Relaxed surfaces of TaSn3Zn4N8 (Cm)

Miller indices refer to the conventional cell with roughly a = 11.7 Å, b = 6.7 Å, c = 8.0 Å, beta = 136.9°. A slab's termination, or an adsorbate's site, needn't be the most stable one. Unless it was free, the lattice is the bulk crystal's, which may come from another functional.

A (20-1) slab (16 N, 6 Sn, 2 Ta and 8 Zn atoms), relaxed in r2SCAN with the first 16 atoms held:
32
Lattice="6.45 0 0 -2.8546 5.7839 0 0 0 24.5968" pbc="T T F"
N 4.809 1.02 10.399
Sn 1.777 2.905 10.419
N 0.007 4.005 10.381
Ta -2.833 5.77 10.445
N 1.433 1.04 11.341
Zn -1.403 2.897 11.349
N 3.297 4.039 11.341
Zn 0.377 5.76 11.349
N -0.843 2.531 13.247
N 0.953 5.42 13.247
Zn 0.869 1.432 13.306
Zn 2.696 4.371 13.306
Sn 4.104 1.459 14.195
Sn -0.52 4.332 14.214
N -2.287 5.431 14.256
N 2.296 2.582 14.366
N -0.813 2.514 7.46
N 0.981 5.4 7.46
Zn 0.811 1.531 7.747
Zn 2.581 4.379 7.747
Sn 4.161 1.423 8.328
Sn -0.515 4.33 8.339
N 2.397 2.519 8.424
N -2.321 5.452 8.565
N 4.706 1.084 16.247
Ta 1.817 2.88 16.267
N 0.124 3.932 16.267
Sn -2.837 5.773 16.251
Zn 3.169 0.042 16.911
Zn 4.96 2.923 16.911
N 1.56 1.124 17.035
N 3.278 3.888 17.035

A (001) slab (16 N, 6 Sn, 2 Ta and 8 Zn atoms), relaxed in r2SCAN with the first 16 atoms held:
32
Lattice="6.7235 0 0 -3.2743 5.8723 0 0 0 23.8094" pbc="T T F"
Zn 1.696 0.947 10.193
Ta 5.105 0.951 10.232
Sn 0.083 3.9 10.181
Zn 3.448 3.93 10.193
N 3.486 1.902 10.8
N -0.017 1.912 10.875
N -1.609 4.894 10.881
N 1.771 4.956 10.875
Sn 3.335 1.99 12.928
Zn 0.01 1.949 12.965
Sn -1.648 4.917 12.962
Zn 1.752 4.915 12.965
N 1.653 1.001 13.637
N 5.044 0.986 13.575
N 3.38 3.941 13.637
N 0.06 3.914 13.752
Sn 3.451 1.922 7.125
Sn -1.582 4.878 7.208
Zn 0.154 1.898 7.889
Zn 1.866 4.813 7.889
N 0.12 3.879 8.105
N 1.804 0.924 8.15
N 3.521 3.847 8.15
N 5.14 0.93 8.307
Sn 5.042 0.987 15.724
Zn 1.652 0.967 15.82
Ta 0.047 3.922 15.757
Zn 3.409 3.958 15.82
N 3.304 2.008 15.997
N -1.558 4.864 16.088
N 0.012 2.021 16.195
N 1.689 4.878 16.195

A (62-3) slab (56 N, 21 Sn, 7 Ta and 28 Zn atoms), relaxed in r2SCAN with the first 48 atoms held:
112
Lattice="10.9558 0 0 0.0109 11.7459 0 0 0 28.383" pbc="T T F"
N 2.063 1.839 12.507
N 7.541 1.835 12.509
Zn 5.507 1.89 12.545
Sn 2.739 3.795 12.509
N 4.82 3.815 12.545
Sn 8.252 3.786 12.492
N 2.13 7.726 12.537
Zn 2.742 9.67 12.547
Zn 8.22 9.7 12.53
N 10.31 9.735 12.5
Zn 0.029 1.842 12.572
N 10.38 3.87 12.641
Sn 0.047 7.745 12.569
N 7.432 7.735 12.552
Ta 5.474 7.758 12.592
N 4.832 9.626 12.562
Sn 2.774 0.824 14.173
Sn 8.217 0.833 14.189
N 10.298 0.854 14.225
N 1.954 4.773 14.233
N 7.608 4.765 14.217
Zn 2.742 6.738 14.21
Zn 8.22 6.708 14.227
N 10.31 6.665 14.243
N 4.832 6.773 14.181
N 2.074 10.62 14.19
N 7.552 10.623 14.188
Zn 0.04 10.674 14.226
N 4.902 0.909 14.322
Sn 5.525 4.783 14.25
Ta 10.952 4.796 14.273
Zn 5.518 10.626 14.253
Sn 0.047 1.822 15.931
N 2.13 1.803 15.898
N 7.432 1.812 15.913
Zn 2.742 3.747 15.908
N 4.832 3.703 15.923
Zn 8.22 3.777 15.891
N 10.31 3.812 15.862
Zn 0.04 7.665 15.934
N 2.074 7.662 15.869
Zn 5.518 7.713 15.907
N 7.552 7.658 15.87
Sn 2.75 9.618 15.87
N 4.831 9.638 15.906
Sn 8.263 9.608 15.853
Ta 5.474 1.835 15.953
N 10.391 9.693 16.002
Sn 2.67 1.114 7.164
Sn 8.15 0.962 7.544
N 7.51 10.719 7.475
N 2.026 10.833 7.503
Zn 5.625 10.949 7.797
Zn 0.213 11.192 7.821
N 4.679 0.876 7.856
N 10.133 1.03 7.882
Sn 2.725 9.74 9.013
Sn 8.232 9.721 9.083
N 1.951 1.902 9.164
N 2.054 7.8 9.187
N 7.56 7.788 9.195
N 4.799 9.7 9.212
N 7.329 1.721 9.292
Ta 5.41 1.908 9.282
Sn 10.853 2.326 9.328
N 10.326 9.807 9.339
Zn 2.882 3.57 9.445
N 4.765 3.706 9.386
Zn 0.164 7.969 9.489
Zn 5.667 7.961 9.455
Zn 2.674 0.892 10.731
Zn 8.235 0.866 10.825
Zn 0.026 4.742 10.783
Zn 5.609 4.743 10.751
N 2.06 4.823 10.847
Sn 8.227 6.719 10.775
Sn 2.774 6.762 10.759
N 7.563 4.839 10.932
N 10.319 6.727 10.861
N 1.967 10.675 10.882
Sn 5.508 10.743 10.894
N 7.578 10.658 10.894
Ta 0.02 10.772 10.927
N 10.302 0.845 10.966
N 4.744 0.898 10.971
N 4.868 6.843 10.977
Zn 2.872 0.674 17.333
Zn 8.335 0.717 17.331
Zn 0.186 5.01 17.344
N 4.803 0.8 17.429
Zn 5.66 4.955 17.351
N 10.259 0.725 17.497
N 2.049 4.68 17.477
N 7.521 4.681 17.473
Sn 8.247 6.544 17.598
Sn 2.726 6.556 17.566
N 4.815 6.728 17.593
N 10.303 6.74 17.627
Ta 0.027 10.647 17.643
N 2.036 10.634 17.609
Sn 5.516 10.612 17.64
N 7.583 10.666 17.571
Zn 2.857 9.401 18.976
Zn 8.394 9.418 18.958
N 7.503 7.734 19.117
N 10.304 9.643 19.064
N 1.981 7.665 19.237
N 4.771 9.52 19.161
Ta 5.558 7.691 19.26
Sn 10.792 7.546 19.645
Zn 3.162 6.996 20.555
N 4.938 6.83 20.779
